Relaxed structures from a DFT study of the reaction GeH3* → GeH2* + H* (decomposition of an adsorbed fragment; the group's H moves to a surface Ge atom that is bonded to its site, and its Ge atom bonds to a surface Ge atom that is bonded to its site) at neighbouring atoms of two dimers in one row (Ge-GeH3 and Ge-H) on otherwise clean Ge(001)-2×1

They can include metastable forms and reference structures, such as a clean host or a free molecule. Learned potentials proposed many of the starting structures, and made any amorphous part.

A slab (Ge113H38), relaxed in r2SCAN+rVV10 with the first 64 atoms held:
151
Lattice="16.001 0 0 0 16.001 0 0 0 25" pbc="T T F"
H 2 0.829 6
H 6 0.829 6
H 10.001 0.829 6
H 14.001 0.829 6
H 2 3.171 6
H 6 3.171 6
H 10.001 3.171 6
H 14.001 3.171 6
H 2 4.829 6
H 6 4.829 6
H 10.001 4.829 6
H 14.001 4.829 6
H 2 7.171 6
H 6 7.171 6
H 10.001 7.171 6
H 14.001 7.171 6
H 2 8.83 6
H 6 8.83 6
H 10.001 8.83 6
H 14.001 8.83 6
H 2 11.172 6
H 6 11.172 6
H 10.001 11.172 6
H 14.001 11.172 6
H 2 12.83 6
H 6 12.83 6
H 10.001 12.83 6
H 14.001 12.83 6
H 2 15.172 6
H 6 15.172 6
H 10.001 15.172 6
H 14.001 15.172 6
Ge 2 2 7
Ge 6 2 7
Ge 10.001 2 7
Ge 14.001 2 7
Ge 2 6 7
Ge 6 6 7
Ge 10.001 6 7
Ge 14.001 6 7
Ge 2 10.001 7
Ge 6 10.001 7
Ge 10.001 10.001 7
Ge 14.001 10.001 7
Ge 2 14.001 7
Ge 6 14.001 7
Ge 10.001 14.001 7
Ge 14.001 14.001 7
Ge 0 2 8.414
Ge 4 2 8.414
Ge 8.001 2 8.414
Ge 12.001 2 8.414
Ge 0 6 8.414
Ge 4 6 8.414
Ge 8.001 6 8.414
Ge 12.001 6 8.414
Ge 0 10.001 8.414
Ge 4 10.001 8.414
Ge 8.001 10.001 8.414
Ge 12.001 10.001 8.414
Ge 0 14.001 8.414
Ge 4 14.001 8.414
Ge 8.001 14.001 8.414
Ge 12.001 14.001 8.414
Ge 4.021 -0.001 9.828
Ge 7.941 0.001 9.825
Ge 12.015 0.003 9.822
Ge 15.941 0.001 9.822
Ge 4.054 3.995 9.814
Ge 8 4.001 9.83
Ge 12.048 4.002 9.833
Ge 15.989 3.997 9.82
Ge 4.015 8.001 9.825
Ge 7.948 8.001 9.823
Ge 12.026 7.999 9.82
Ge 15.941 8 9.821
Ge 4.054 12.006 9.816
Ge 7.993 11.999 9.828
Ge 12.036 11.996 9.831
Ge 15.991 12.005 9.819
Ge 1.971 0 11.142
Ge 2.03 4.001 11.143
Ge 1.969 8.002 11.144
Ge 9.985 8.003 11.135
Ge 2.03 12.005 11.146
Ge 9.974 15.999 11.147
Ge 10.028 4.038 11.191
Ge 10.017 11.963 11.189
Ge 13.973 0.006 11.324
Ge 6.021 3.981 11.301
Ge 14.032 3.992 11.314
Ge 5.978 8.006 11.323
Ge 13.98 7.994 11.329
Ge 6.019 12.022 11.306
Ge 14.026 12.009 11.302
Ge 5.979 15.994 11.339
Ge 2 2 12.53
Ge 10.005 2.004 12.543
Ge 1.998 6.001 12.534
Ge 1.997 10.003 12.533
Ge 2 14.005 12.537
Ge 9.964 14.001 12.518
Ge 10.039 6.056 12.576
Ge 10.002 9.941 12.568
Ge 5.972 5.974 12.741
Ge 5.998 2 12.791
Ge 14.006 2.001 12.792
Ge 14.001 5.973 12.775
Ge 5.981 10.03 12.753
Ge 14.017 10.024 12.756
Ge 6.017 13.998 12.806
Ge 14.015 14.002 12.77
Ge 0.091 1.87 14.129
Ge 8.083 1.851 14.141
Ge 3.91 2.126 14.126
Ge 11.921 2.143 14.141
Ge 3.916 5.866 14.122
Ge 11.933 5.914 14.127
Ge 8.051 6.019 14.059
Ge 0.08 6.126 14.119
Ge 0.081 9.871 14.123
Ge 8.066 10.01 14.061
Ge 11.934 9.994 14.069
Ge 3.915 10.135 14.12
Ge 3.919 13.866 14.128
Ge 11.905 13.974 14.069
Ge 0.087 14.129 14.132
Ge 8.124 14.089 14.127
Ge 10.961 0.047 14.941
Ge 0.987 4.002 14.913
Ge 9.033 3.95 14.941
Ge 3.025 8 14.903
Ge 0.982 11.997 14.917
Ge 3.015 15.994 14.915
Ge 8.717 12.02 15.315
Ge 11.217 11.983 15.328
Ge 11.967 7.979 15.444
Ge 8.087 8.014 15.47
Ge 0.623 0 15.744
Ge 3.378 3.999 15.739
Ge 11.42 4.03 15.736
Ge 0.625 7.996 15.732
Ge 3.374 11.999 15.741
Ge 8.577 15.971 15.747
H 6.784 7.988 16.293
H 13.256 8.008 16.29
H 8.226 11.98 16.774
H 11.776 12.014 16.761
Ge 10.037 8.026 16.9
H 10.011 6.814 17.836
H 10.018 9.296 17.757

A slab (Ge113H36), relaxed in r2SCAN+rVV10 with the first 64 atoms held:
149
Lattice="16.001 0 0 0 16.001 0 0 0 25" pbc="T T F"
H 2 0.829 6
H 6 0.829 6
H 10.001 0.829 6
H 14.001 0.829 6
H 2 3.171 6
H 6 3.171 6
H 10.001 3.171 6
H 14.001 3.171 6
H 2 4.829 6
H 6 4.829 6
H 10.001 4.829 6
H 14.001 4.829 6
H 2 7.171 6
H 6 7.171 6
H 10.001 7.171 6
H 14.001 7.171 6
H 2 8.83 6
H 6 8.83 6
H 10.001 8.83 6
H 14.001 8.83 6
H 2 11.172 6
H 6 11.172 6
H 10.001 11.172 6
H 14.001 11.172 6
H 2 12.83 6
H 6 12.83 6
H 10.001 12.83 6
H 14.001 12.83 6
H 2 15.172 6
H 6 15.172 6
H 10.001 15.172 6
H 14.001 15.172 6
Ge 2 2 7
Ge 6 2 7
Ge 10.001 2 7
Ge 14.001 2 7
Ge 2 6 7
Ge 6 6 7
Ge 10.001 6 7
Ge 14.001 6 7
Ge 2 10.001 7
Ge 6 10.001 7
Ge 10.001 10.001 7
Ge 14.001 10.001 7
Ge 2 14.001 7
Ge 6 14.001 7
Ge 10.001 14.001 7
Ge 14.001 14.001 7
Ge 0 2 8.414
Ge 4 2 8.414
Ge 8.001 2 8.414
Ge 12.001 2 8.414
Ge 0 6 8.414
Ge 4 6 8.414
Ge 8.001 6 8.414
Ge 12.001 6 8.414
Ge 0 10.001 8.414
Ge 4 10.001 8.414
Ge 8.001 10.001 8.414
Ge 12.001 10.001 8.414
Ge 0 14.001 8.414
Ge 4 14.001 8.414
Ge 8.001 14.001 8.414
Ge 12.001 14.001 8.414
Ge 4.02 0 9.827
Ge 7.942 0 9.826
Ge 12.015 0.002 9.822
Ge 15.941 0.001 9.821
Ge 4.055 3.996 9.814
Ge 7.998 4.001 9.83
Ge 12.048 4.004 9.834
Ge 15.99 3.997 9.819
Ge 4.015 8 9.823
Ge 7.946 8.002 9.825
Ge 12.022 8 9.824
Ge 15.942 7.999 9.82
Ge 4.055 12.006 9.815
Ge 7.993 11.999 9.829
Ge 12.037 11.995 9.833
Ge 15.992 12.004 9.817
Ge 1.971 0 11.142
Ge 2.031 4.001 11.143
Ge 1.97 8 11.143
Ge 9.981 7.998 11.149
Ge 2.031 12.002 11.145
Ge 9.978 15.998 11.148
Ge 10.026 4.034 11.192
Ge 10.015 11.966 11.193
Ge 13.973 0.008 11.323
Ge 6.021 3.982 11.302
Ge 14.033 3.99 11.312
Ge 5.975 8.004 11.323
Ge 13.98 7.991 11.329
Ge 6.018 12.024 11.305
Ge 14.028 12.011 11.301
Ge 5.977 15.998 11.336
Ge 2 2 12.53
Ge 9.999 2.001 12.542
Ge 2 6.001 12.534
Ge 1.999 10 12.532
Ge 2 14.003 12.534
Ge 9.953 13.997 12.528
Ge 10.043 6.051 12.588
Ge 9.998 9.946 12.584
Ge 5.975 5.974 12.743
Ge 5.979 10.03 12.747
Ge 5.999 2.002 12.791
Ge 14.004 2.001 12.791
Ge 14.006 5.971 12.772
Ge 14.027 10.025 12.751
Ge 6.013 14.003 12.801
Ge 14.017 14.003 12.769
Ge 0.09 1.872 14.126
Ge 8.084 1.855 14.139
Ge 3.911 2.129 14.126
Ge 11.918 2.143 14.137
Ge 3.918 5.866 14.119
Ge 11.939 5.906 14.128
Ge 8.04 6.027 14.085
Ge 0.082 6.128 14.119
Ge 0.086 9.869 14.121
Ge 8.043 10.005 14.083
Ge 11.949 9.996 14.073
Ge 3.917 10.136 14.116
Ge 3.917 13.871 14.124
Ge 11.912 13.962 14.076
Ge 0.087 14.131 14.129
Ge 8.108 14.101 14.131
Ge 10.966 0.041 14.93
Ge 0.988 4.003 14.911
Ge 9.028 3.958 14.937
Ge 3.032 8.001 14.903
Ge 0.986 11.998 14.909
Ge 3.015 15.998 14.912
Ge 8.691 12.026 15.312
Ge 11.986 7.972 15.433
Ge 11.213 11.979 15.356
Ge 8.046 8.014 15.503
Ge 0.623 0.002 15.742
Ge 3.38 4.001 15.739
Ge 11.415 4.025 15.733
Ge 0.628 7.997 15.733
Ge 3.377 12.001 15.736
Ge 8.582 15.979 15.747
H 13.281 7.999 16.28
H 8.195 11.992 16.769
Ge 10.035 8.021 16.888
H 10.04 6.804 17.819
H 10.054 9.285 17.755

A slab (Ge113H36), relaxed in r2SCAN+rVV10 with the first 64 atoms held:
149
Lattice="16.001 0 0 0 16.001 0 0 0 25" pbc="T T F"
H 2 0.829 6
H 6 0.829 6
H 10.001 0.829 6
H 14.001 0.829 6
H 2 3.171 6
H 6 3.171 6
H 10.001 3.171 6
H 14.001 3.171 6
H 2 4.829 6
H 6 4.829 6
H 10.001 4.829 6
H 14.001 4.829 6
H 2 7.171 6
H 6 7.171 6
H 10.001 7.171 6
H 14.001 7.171 6
H 2 8.83 6
H 6 8.83 6
H 10.001 8.83 6
H 14.001 8.83 6
H 2 11.172 6
H 6 11.172 6
H 10.001 11.172 6
H 14.001 11.172 6
H 2 12.83 6
H 6 12.83 6
H 10.001 12.83 6
H 14.001 12.83 6
H 2 15.172 6
H 6 15.172 6
H 10.001 15.172 6
H 14.001 15.172 6
Ge 2 2 7
Ge 6 2 7
Ge 10.001 2 7
Ge 14.001 2 7
Ge 2 6 7
Ge 6 6 7
Ge 10.001 6 7
Ge 14.001 6 7
Ge 2 10.001 7
Ge 6 10.001 7
Ge 10.001 10.001 7
Ge 14.001 10.001 7
Ge 2 14.001 7
Ge 6 14.001 7
Ge 10.001 14.001 7
Ge 14.001 14.001 7
Ge 0 2 8.414
Ge 4 2 8.414
Ge 8.001 2 8.414
Ge 12.001 2 8.414
Ge 0 6 8.414
Ge 4 6 8.414
Ge 8.001 6 8.414
Ge 12.001 6 8.414
Ge 0 10.001 8.414
Ge 4 10.001 8.414
Ge 8.001 10.001 8.414
Ge 12.001 10.001 8.414
Ge 0 14.001 8.414
Ge 4 14.001 8.414
Ge 8.001 14.001 8.414
Ge 12.001 14.001 8.414
Ge 4.025 0 9.833
Ge 7.951 0.001 9.836
Ge 12.017 0 9.825
Ge 15.935 0 9.825
Ge 4.055 3.995 9.813
Ge 7.983 4.008 9.832
Ge 12.047 4.007 9.834
Ge 15.991 3.995 9.816
Ge 4.016 8 9.82
Ge 7.948 8.001 9.828
Ge 12.027 8 9.82
Ge 15.946 8 9.816
Ge 4.053 12.006 9.812
Ge 7.984 11.994 9.833
Ge 12.048 11.993 9.835
Ge 15.991 12.006 9.815
Ge 1.968 0 11.14
Ge 2.03 3.995 11.141
Ge 1.972 8.001 11.141
Ge 2.03 12.008 11.141
Ge 9.99 0.001 11.155
Ge 10.019 3.981 11.181
Ge 9.991 7.998 11.152
Ge 10.02 12.019 11.183
Ge 5.983 0.001 11.346
Ge 13.967 0 11.331
Ge 6.011 3.969 11.312
Ge 14.033 3.97 11.305
Ge 5.975 8.001 11.319
Ge 13.981 8 11.318
Ge 6.01 12.034 11.31
Ge 14.034 12.031 11.306
Ge 1.994 1.998 12.534
Ge 1.994 5.998 12.526
Ge 1.995 10.003 12.523
Ge 1.994 14.004 12.537
Ge 9.964 1.986 12.558
Ge 9.994 6.04 12.56
Ge 9.998 9.959 12.559
Ge 9.966 14.015 12.558
Ge 5.962 5.976 12.738
Ge 14.017 5.971 12.736
Ge 5.96 10.027 12.736
Ge 14.022 10.029 12.735
Ge 6.025 1.996 12.817
Ge 13.968 1.994 12.799
Ge 6.024 14.007 12.814
Ge 13.97 14.007 12.798
Ge 0.068 1.864 14.119
Ge 3.914 2.126 14.12
Ge 11.88 2.131 14.143
Ge 11.946 5.805 14.079
Ge 3.907 5.86 14.121
Ge 8.038 5.886 14.063
Ge 0.077 6.115 14.107
Ge 0.08 9.883 14.106
Ge 3.904 10.14 14.121
Ge 8.036 10.112 14.058
Ge 11.952 10.197 14.079
Ge 3.916 13.874 14.122
Ge 11.882 13.879 14.143
Ge 0.067 14.135 14.121
Ge 8.114 14.083 14.15
Ge 8.116 1.916 14.152
Ge 3.008 0 14.909
Ge 10.958 0.004 14.905
Ge 0.976 3.988 14.905
Ge 3.009 8 14.888
Ge 0.977 12.011 14.905
Ge 11.725 8.001 15.07
Ge 8.314 8.001 15.216
Ge 8.811 3.948 15.357
Ge 8.804 12.05 15.351
Ge 0.615 0 15.734
Ge 8.587 -0.002 15.716
Ge 3.367 3.992 15.736
Ge 11.355 4.008 15.737
Ge 0.606 7.999 15.712
Ge 3.368 12.009 15.738
Ge 11.348 11.996 15.725
H 8.115 4.031 16.733
H 8.119 11.961 16.731
Ge 10.069 8.01 16.84
H 10.13 6.739 17.682
H 10.131 9.291 17.667

A slab (Ge113H36), relaxed in r2SCAN+rVV10 with the first 64 atoms held:
149
Lattice="16.001 0 0 0 16.001 0 0 0 25" pbc="T T F"
H 2 0.829 6
H 6 0.829 6
H 10.001 0.829 6
H 14.001 0.829 6
H 2 3.171 6
H 6 3.171 6
H 10.001 3.171 6
H 14.001 3.171 6
H 2 4.829 6
H 6 4.829 6
H 10.001 4.829 6
H 14.001 4.829 6
H 2 7.171 6
H 6 7.171 6
H 10.001 7.171 6
H 14.001 7.171 6
H 2 8.83 6
H 6 8.83 6
H 10.001 8.83 6
H 14.001 8.83 6
H 2 11.172 6
H 6 11.172 6
H 10.001 11.172 6
H 14.001 11.172 6
H 2 12.83 6
H 6 12.83 6
H 10.001 12.83 6
H 14.001 12.83 6
H 2 15.172 6
H 6 15.172 6
H 10.001 15.172 6
H 14.001 15.172 6
Ge 2 2 7
Ge 6 2 7
Ge 10.001 2 7
Ge 14.001 2 7
Ge 2 6 7
Ge 6 6 7
Ge 10.001 6 7
Ge 14.001 6 7
Ge 2 10.001 7
Ge 6 10.001 7
Ge 10.001 10.001 7
Ge 14.001 10.001 7
Ge 2 14.001 7
Ge 6 14.001 7
Ge 10.001 14.001 7
Ge 14.001 14.001 7
Ge 0 2 8.414
Ge 4 2 8.414
Ge 8.001 2 8.414
Ge 12.001 2 8.414
Ge 0 6 8.414
Ge 4 6 8.414
Ge 8.001 6 8.414
Ge 12.001 6 8.414
Ge 0 10.001 8.414
Ge 4 10.001 8.414
Ge 8.001 10.001 8.414
Ge 12.001 10.001 8.414
Ge 0 14.001 8.414
Ge 4 14.001 8.414
Ge 8.001 14.001 8.414
Ge 12.001 14.001 8.414
Ge 4.025 0.004 9.839
Ge 7.945 0.004 9.838
Ge 11.989 0.009 9.84
Ge 15.932 0.002 9.826
Ge 4.057 3.99 9.811
Ge 7.995 3.999 9.826
Ge 12.081 3.986 9.809
Ge 15.994 3.998 9.824
Ge 4.015 8.007 9.816
Ge 7.949 8.002 9.816
Ge 12.047 8.015 9.797
Ge 15.953 8.002 9.818
Ge 4.06 11.999 9.829
Ge 7.973 11.995 9.828
Ge 12.028 11.992 9.838
Ge 15.978 12.001 9.827
Ge 1.964 0.003 11.144
Ge 10.063 3.948 11.125
Ge 2.037 4 11.144
Ge 1.977 8 11.146
Ge 10.012 8.036 11.091
Ge 2.023 12.006 11.146
Ge 9.956 0.036 11.2
Ge 9.995 11.994 11.185
Ge 13.957 0.012 11.328
Ge 6.014 3.965 11.305
Ge 14.038 3.985 11.322
Ge 5.972 8.015 11.309
Ge 13.986 7.997 11.315
Ge 6.024 12.008 11.346
Ge 14.007 12.005 11.325
Ge 5.986 0.015 11.361
Ge 10.096 6.014 12.373
Ge 1.986 2.002 12.536
Ge 2.02 6 12.536
Ge 1.985 10.002 12.53
Ge 1.99 14.005 12.538
Ge 9.947 14.012 12.536
Ge 9.925 2.032 12.633
Ge 9.92 9.955 12.563
Ge 5.965 5.986 12.697
Ge 13.965 2.001 12.81
Ge 14.026 5.995 12.763
Ge 5.98 9.993 12.806
Ge 14.009 9.997 12.775
Ge 6.008 14.009 12.815
Ge 13.993 14.006 12.782
Ge 6.025 2.016 12.85
Ge 8.153 5.961 13.761
Ge 0.067 1.865 14.128
Ge 3.902 2.131 14.126
Ge 11.938 5.784 14.069
Ge 3.939 5.862 14.134
Ge 0.099 6.115 14.115
Ge 0.082 9.862 14.136
Ge 11.89 10.028 14.076
Ge 3.89 10.13 14.128
Ge 3.906 13.875 14.131
Ge 11.88 13.99 14.085
Ge 0.072 14.13 14.133
Ge 8.103 14.117 14.144
Ge 11.883 2.177 14.171
Ge 8.046 9.951 14.193
Ge 8.076 2.021 14.292
Ge 3.002 0.003 14.918
Ge 10.931 0.076 14.948
Ge 0.986 3.987 14.916
Ge 11.082 7.885 14.895
Ge 3.02 7.988 14.91
Ge 0.973 12 14.915
Ge 8.832 4.215 15.341
Ge 8.626 7.776 15.344
Ge 8.669 12.035 15.349
Ge 11.162 12.005 15.347
Ge 0.61 0 15.744
Ge 3.378 3.994 15.747
Ge 0.625 7.98 15.738
Ge 3.363 12.003 15.743
Ge 8.572 0.009 15.757
Ge 11.373 4.051 15.786
H 8.217 12.031 16.82
H 11.757 11.976 16.765
Ge 8.027 5.945 16.991
H 6.491 6.034 17.068
H 8.572 6.068 18.425

A slab (Ge113H36), relaxed in r2SCAN+rVV10 with the first 64 atoms held:
149
Lattice="16.001 0 0 0 16.001 0 0 0 25" pbc="T T F"
H 2 0.829 6
H 6 0.829 6
H 10.001 0.829 6
H 14.001 0.829 6
H 2 3.171 6
H 6 3.171 6
H 10.001 3.171 6
H 14.001 3.171 6
H 2 4.829 6
H 6 4.829 6
H 10.001 4.829 6
H 14.001 4.829 6
H 2 7.171 6
H 6 7.171 6
H 10.001 7.171 6
H 14.001 7.171 6
H 2 8.83 6
H 6 8.83 6
H 10.001 8.83 6
H 14.001 8.83 6
H 2 11.172 6
H 6 11.172 6
H 10.001 11.172 6
H 14.001 11.172 6
H 2 12.83 6
H 6 12.83 6
H 10.001 12.83 6
H 14.001 12.83 6
H 2 15.172 6
H 6 15.172 6
H 10.001 15.172 6
H 14.001 15.172 6
Ge 2 2 7
Ge 6 2 7
Ge 10.001 2 7
Ge 14.001 2 7
Ge 2 6 7
Ge 6 6 7
Ge 10.001 6 7
Ge 14.001 6 7
Ge 2 10.001 7
Ge 6 10.001 7
Ge 10.001 10.001 7
Ge 14.001 10.001 7
Ge 2 14.001 7
Ge 6 14.001 7
Ge 10.001 14.001 7
Ge 14.001 14.001 7
Ge 0 2 8.414
Ge 4 2 8.414
Ge 8.001 2 8.414
Ge 12.001 2 8.414
Ge 0 6 8.414
Ge 4 6 8.414
Ge 8.001 6 8.414
Ge 12.001 6 8.414
Ge 0 10.001 8.414
Ge 4 10.001 8.414
Ge 8.001 10.001 8.414
Ge 12.001 10.001 8.414
Ge 0 14.001 8.414
Ge 4 14.001 8.414
Ge 8.001 14.001 8.414
Ge 12.001 14.001 8.414
Ge 7.945 0.001 9.83
Ge 12.013 0.004 9.827
Ge 4.054 3.998 9.815
Ge 7.976 4 9.813
Ge 12.054 4.001 9.818
Ge 15.989 3.999 9.819
Ge 4.018 8.003 9.825
Ge 7.951 7.999 9.831
Ge 12.021 7.996 9.827
Ge 15.942 8.003 9.821
Ge 4.064 12.003 9.821
Ge 7.995 12.004 9.828
Ge 12.051 12.001 9.828
Ge 15.986 12.001 9.828
Ge 4.02 15.999 9.828
Ge 15.943 15.998 9.82
Ge 2.028 3.999 11.143
Ge 10.013 4.03 11.131
Ge 1.971 8.005 11.144
Ge 2.035 12.001 11.143
Ge 1.971 15.995 11.143
Ge 9.985 8.029 11.165
Ge 10.029 11.985 11.165
Ge 9.974 15.98 11.163
Ge 6.019 3.99 11.311
Ge 14.027 3.993 11.311
Ge 5.979 8.022 11.329
Ge 13.978 8.019 11.329
Ge 6.029 12.015 11.319
Ge 14.024 12.002 11.324
Ge 5.978 15.982 11.337
Ge 13.977 15.979 11.32
Ge 2.004 1.998 12.528
Ge 10.01 2.029 12.502
Ge 2.001 6.001 12.528
Ge 10.023 6.013 12.535
Ge 1.999 10.002 12.538
Ge 2.001 13.999 12.539
Ge 10.009 9.987 12.571
Ge 9.971 13.994 12.56
Ge 5.972 5.995 12.749
Ge 5.989 1.993 12.778
Ge 14.038 1.985 12.758
Ge 14.035 5.993 12.752
Ge 6.022 10.029 12.787
Ge 13.97 10.019 12.801
Ge 6.031 13.992 12.817
Ge 13.981 13.992 12.8
Ge 8.087 1.836 14.095
Ge 0.098 1.861 14.13
Ge 11.941 1.971 14.062
Ge 3.911 2.123 14.125
Ge 3.91 5.877 14.121
Ge 11.944 6 14.075
Ge 0.093 6.129 14.123
Ge 8.056 6.105 14.074
Ge 0.072 9.876 14.117
Ge 8.119 10.044 14.114
Ge 3.927 10.145 14.123
Ge 3.924 13.864 14.126
Ge 0.079 14.122 14.124
Ge 11.877 10.153 14.154
Ge 11.902 13.782 14.151
Ge 8.125 14.028 14.156
Ge 0.988 3.997 14.907
Ge 3.022 8.017 14.905
Ge 0.982 11.997 14.916
Ge 10.968 15.893 14.912
Ge 3.017 15.989 14.912
Ge 8.805 3.982 14.976
Ge 11.286 3.983 15.291
Ge 11.727 8.045 15.376
Ge 8.829 12.017 15.396
Ge 8.094 8.055 15.549
Ge 3.38 4.001 15.734
Ge 0.621 8.007 15.732
Ge 3.374 12.003 15.743
Ge 0.625 15.988 15.741
Ge 8.588 15.968 15.701
Ge 11.374 11.975 15.832
H 11.654 3.973 16.783
H 8.096 11.988 16.756
Ge 10.028 7.921 17.037
H 10.02 6.599 17.806
H 10.037 9.11 17.995

A slab (Ge113H38), relaxed in r2SCAN+rVV10 with the first 64 atoms held:
151
Lattice="16.001 0 0 0 16.001 0 0 0 25" pbc="T T F"
H 2 0.829 6
H 6 0.829 6
H 10.001 0.829 6
H 14.001 0.829 6
H 2 3.171 6
H 6 3.171 6
H 10.001 3.171 6
H 14.001 3.171 6
H 2 4.829 6
H 6 4.829 6
H 10.001 4.829 6
H 14.001 4.829 6
H 2 7.171 6
H 6 7.171 6
H 10.001 7.171 6
H 14.001 7.171 6
H 2 8.83 6
H 6 8.83 6
H 10.001 8.83 6
H 14.001 8.83 6
H 2 11.172 6
H 6 11.172 6
H 10.001 11.172 6
H 14.001 11.172 6
H 2 12.83 6
H 6 12.83 6
H 10.001 12.83 6
H 14.001 12.83 6
H 2 15.172 6
H 6 15.172 6
H 10.001 15.172 6
H 14.001 15.172 6
Ge 2 2 7
Ge 6 2 7
Ge 10.001 2 7
Ge 14.001 2 7
Ge 2 6 7
Ge 6 6 7
Ge 10.001 6 7
Ge 14.001 6 7
Ge 2 10.001 7
Ge 6 10.001 7
Ge 10.001 10.001 7
Ge 14.001 10.001 7
Ge 2 14.001 7
Ge 6 14.001 7
Ge 10.001 14.001 7
Ge 14.001 14.001 7
Ge 0 2 8.414
Ge 4 2 8.414
Ge 8.001 2 8.414
Ge 12.001 2 8.414
Ge 0 6 8.414
Ge 4 6 8.414
Ge 8.001 6 8.414
Ge 12.001 6 8.414
Ge 0 10.001 8.414
Ge 4 10.001 8.414
Ge 8.001 10.001 8.414
Ge 12.001 10.001 8.414
Ge 0 14.001 8.414
Ge 4 14.001 8.414
Ge 8.001 14.001 8.414
Ge 12.001 14.001 8.414
Ge 4.027 0.003 9.839
Ge 7.945 0.003 9.835
Ge 11.994 0.007 9.836
Ge 15.937 0.001 9.824
Ge 4.055 3.991 9.813
Ge 7.984 3.994 9.814
Ge 12.072 3.985 9.804
Ge 15.991 3.999 9.826
Ge 4.016 8.008 9.818
Ge 7.958 8.005 9.817
Ge 12.045 8.015 9.8
Ge 15.954 8.003 9.819
Ge 4.061 11.999 9.831
Ge 7.976 12 9.828
Ge 12.022 11.992 9.842
Ge 15.972 12 9.833
Ge 1.968 0.002 11.144
Ge 2.035 4.003 11.147
Ge 10.043 3.958 11.103
Ge 1.978 8.002 11.147
Ge 10.014 8.041 11.101
Ge 2.023 12.005 11.146
Ge 9.96 0.022 11.192
Ge 9.987 11.977 11.191
Ge 13.963 0.004 11.324
Ge 6.016 3.973 11.305
Ge 14.027 3.998 11.321
Ge 5.978 8.02 11.305
Ge 13.99 8.007 11.315
Ge 6.029 12 11.349
Ge 13.999 11.992 11.336
Ge 5.989 0.007 11.361
Ge 10.116 6.001 12.347
Ge 1.988 2.002 12.534
Ge 2.025 6.003 12.54
Ge 1.99 10.004 12.534
Ge 1.991 14.005 12.539
Ge 9.946 14.004 12.537
Ge 9.923 2.031 12.592
Ge 9.95 9.962 12.578
Ge 5.986 5.998 12.697
Ge 6.018 2.014 12.839
Ge 13.996 2.002 12.792
Ge 14.037 6.003 12.763
Ge 6.001 9.987 12.817
Ge 13.984 9.992 12.804
Ge 6.01 14.002 12.818
Ge 13.997 14.004 12.783
Ge 8.186 5.993 13.744
Ge 11.91 6.007 14.003
Ge 0.08 1.868 14.139
Ge 3.901 2.126 14.126
Ge 11.889 2.061 14.116
Ge 3.953 5.864 14.132
Ge 0.105 6.122 14.123
Ge 0.079 9.859 14.135
Ge 11.858 9.98 14.1
Ge 3.901 10.127 14.127
Ge 3.908 13.867 14.134
Ge 11.885 13.966 14.088
Ge 0.077 14.125 14.136
Ge 8.074 9.93 14.203
Ge 8.106 14.089 14.151
Ge 8.083 1.984 14.263
Ge 0.994 3.995 14.921
Ge 3.028 7.988 14.913
Ge 0.974 11.992 14.918
Ge 3.006 15.996 14.92
Ge 10.891 0.013 14.98
Ge 11.191 4.082 15.32
Ge 8.692 4.208 15.338
Ge 8.73 7.763 15.343
Ge 11.226 7.944 15.314
Ge 8.699 12.018 15.361
Ge 11.196 11.981 15.356
Ge 3.389 3.995 15.744
Ge 0.635 7.986 15.743
Ge 3.364 11.996 15.745
Ge 0.613 15.996 15.749
Ge 8.532 15.996 15.77
H 11.773 4.11 16.744
H 11.785 7.888 16.747
H 8.226 12.034 16.826
H 11.77 12.01 16.782
Ge 8.039 5.991 16.992
H 6.503 6.003 17.085
H 8.599 5.992 18.425
